Relaxed structures: P-3m1 BaMg2Bi2(0001) on Immm CsO(011)

4 cells of BaMg2Bi2(0001) on 4 of CsO(011), with [1-100] along [100]; the film is strained by +1.7% and +1.2% in the plane and −0.9% along its normal. The learned potential PET-MAD placed the film on the substrate, for up to three pairs of terminations. DFT then relaxed up to 6 Å on each side of the interface, with the rest of the substrate held and the rest of the film rigid, and the same atoms of each slab alone.

The interface (12 Ba, 24 Bi, 32 Cs, 24 Mg and 32 O atoms), relaxed in r2SCAN+rVV10:
124
Lattice="-8.5614 0 0 0 -9.8374 0 0 0 56" pbc="T T F"
Cs -4.298 -8.258 6.733
Cs -0.017 -8.258 6.733
Cs -6.438 -3.34 6.733
Cs -2.157 -3.34 6.733
O -4.301 -5.184 7.457
O -0.02 -5.184 7.457
O -6.441 -0.266 7.457
O -2.16 -0.266 7.457
O -6.44 -9.093 8.572
O -2.159 -9.093 8.572
O -4.299 -4.174 8.572
O -0.019 -4.174 8.572
Cs -6.434 -6.08 9.215
Cs -2.153 -6.08 9.215
Cs -4.294 -1.161 9.215
Cs -0.013 -1.161 9.215
Cs -6.421 -8.94 11.678
Cs -2.14 -8.94 11.678
Cs -4.281 -4.021 11.678
Cs 0 -4.021 11.678
O -6.421 -5.927 12.313
O -2.14 -5.927 12.313
O -4.281 -1.008 12.313
O 0 -1.008 12.313
O -6.421 -4.949 13.46
O -2.14 -4.949 13.46
O -4.281 -0.03 13.46
O 0 -0.03 13.46
Cs -4.281 -6.855 14.095
Cs 0 -6.855 14.095
Cs -6.421 -1.937 14.095
Cs -2.14 -1.937 14.095
Cs -4.281 -9.716 16.535
Cs 0 -9.716 16.535
Cs -6.421 -4.797 16.535
Cs -2.14 -4.797 16.535
O -4.281 -6.703 17.171
O 0 -6.703 17.171
O -6.421 -1.784 17.171
O -2.14 -1.784 17.171
O -4.281 -5.725 18.317
O 0 -5.725 18.317
O -6.421 -0.806 18.317
O -2.14 -0.806 18.317
Cs -6.421 -7.631 18.952
Cs -2.14 -7.631 18.952
Cs -4.281 -2.712 18.952
Cs 0 -2.712 18.952
Cs -8.551 -5.575 21.388
Cs -4.285 -5.573 21.418
Cs -6.386 -0.665 21.421
Cs -2.105 -0.66 21.436
O -6.428 -7.52 22.02
O -8.501 -2.61 22.03
O -2.149 -7.526 22.083
O -4.244 -2.57 22.196
O -6.425 -6.485 23.088
O -2.147 -6.455 23.111
O -8.513 -1.581 23.102
O -4.236 -1.495 23.215
Cs -2.062 -3.496 23.846
Cs -4.319 -8.38 23.89
Cs -0.007 -8.327 23.852
Cs -6.38 -3.437 23.924
Mg -3.926 -1.189 27.168
Mg -3.898 -6.072 27.312
Mg -8.207 -8.533 27.447
Mg -8.233 -3.602 27.409
Bi -2.512 -8.559 27.814
Bi -6.767 -6.062 27.792
Bi -6.764 -1.155 27.803
Bi -2.515 -3.612 27.897
Ba -5.337 -8.541 30.143
Ba -1.074 -6.081 30.164
Ba -5.356 -3.607 30.157
Ba -1.084 -1.151 30.162
Bi -8.203 -8.534 32.302
Bi -3.923 -6.074 32.302
Bi -8.203 -3.615 32.302
Bi -3.923 -1.156 32.302
Mg -2.493 -8.534 33.217
Mg -6.774 -6.074 33.217
Mg -2.493 -3.615 33.217
Mg -6.774 -1.156 33.217
Mg -8.202 -8.534 35.241
Mg -3.922 -6.075 35.241
Mg -8.202 -3.616 35.241
Mg -3.922 -1.157 35.241
Bi -2.494 -8.534 36.156
Bi -6.775 -6.074 36.156
Bi -2.494 -3.615 36.156
Bi -6.775 -1.156 36.156
Ba -5.348 -8.534 38.316
Ba -1.067 -6.075 38.316
Ba -5.348 -3.615 38.316
Ba -1.067 -1.156 38.316
Bi -8.203 -8.534 40.474
Bi -3.923 -6.074 40.474
Bi -8.203 -3.615 40.474
Bi -3.923 -1.156 40.474
Mg -2.493 -8.534 41.389
Mg -6.774 -6.074 41.389
Mg -2.493 -3.615 41.389
Mg -6.774 -1.156 41.389
Mg -8.202 -8.534 43.413
Mg -3.922 -6.075 43.413
Mg -8.202 -3.616 43.413
Mg -3.922 -1.157 43.413
Bi -2.494 -8.534 44.328
Bi -6.775 -6.074 44.328
Bi -2.494 -3.615 44.328
Bi -6.775 -1.156 44.328
Ba -5.342 -8.533 46.507
Ba -1.061 -6.074 46.507
Ba -5.342 -3.615 46.507
Ba -1.061 -1.155 46.507
Bi -8.2 -8.539 48.777
Bi -3.919 -6.08 48.777
Bi -8.2 -3.62 48.777
Bi -3.919 -1.161 48.777
Mg -2.492 -8.536 49.289
Mg -6.772 -6.076 49.289
Mg -2.492 -3.617 49.289
Mg -6.772 -1.158 49.289

The strained slab of P-3m1 BaMg2Bi2(0001) alone (12 Ba, 24 Bi and 24 Mg atoms), relaxed in r2SCAN+rVV10:
60
Lattice="-8.5614 0 0 0 -9.8374 0 0 0 35.84" pbc="T T F"
Mg -8.218 -8.528 6.915
Mg -3.938 -6.069 6.915
Mg -8.219 -3.609 6.915
Mg -3.937 -1.149 6.915
Bi -2.51 -8.528 7.457
Bi -6.791 -6.069 7.457
Bi -2.51 -3.609 7.457
Bi -6.791 -1.15 7.457
Ba -5.36 -8.528 9.749
Ba -1.079 -6.069 9.745
Ba -5.361 -3.609 9.746
Ba -1.079 -1.151 9.748
Bi -8.21 -8.528 11.907
Bi -3.929 -6.069 11.907
Bi -8.21 -3.61 11.907
Bi -3.929 -1.15 11.907
Mg -2.5 -8.529 12.822
Mg -6.78 -6.069 12.822
Mg -2.5 -3.61 12.822
Mg -6.78 -1.151 12.822
Mg -8.209 -8.529 14.846
Mg -3.928 -6.07 14.846
Mg -8.209 -3.611 14.846
Mg -3.928 -1.151 14.846
Bi -2.501 -8.528 15.761
Bi -6.781 -6.069 15.761
Bi -2.501 -3.61 15.761
Bi -6.781 -1.15 15.761
Ba -5.354 -8.529 17.921
Ba -1.074 -6.069 17.921
Ba -5.354 -3.61 17.921
Ba -1.074 -1.151 17.921
Bi -8.21 -8.528 20.079
Bi -3.929 -6.069 20.079
Bi -8.21 -3.61 20.079
Bi -3.929 -1.15 20.079
Mg -2.5 -8.529 20.994
Mg -6.78 -6.069 20.994
Mg -2.5 -3.61 20.994
Mg -6.78 -1.151 20.994
Mg -8.209 -8.529 23.018
Mg -3.928 -6.07 23.018
Mg -8.209 -3.611 23.018
Mg -3.928 -1.151 23.018
Bi -2.501 -8.528 23.933
Bi -6.781 -6.069 23.933
Bi -2.501 -3.61 23.933
Bi -6.781 -1.15 23.933
Ba -5.348 -8.528 26.112
Ba -1.067 -6.069 26.112
Ba -5.348 -3.609 26.112
Ba -1.067 -1.15 26.112
Bi -8.206 -8.534 28.382
Bi -3.925 -6.074 28.382
Bi -8.206 -3.615 28.382
Bi -3.925 -1.156 28.382
Mg -2.498 -8.53 28.894
Mg -6.779 -6.071 28.894
Mg -2.498 -3.612 28.894
Mg -6.779 -1.152 28.894
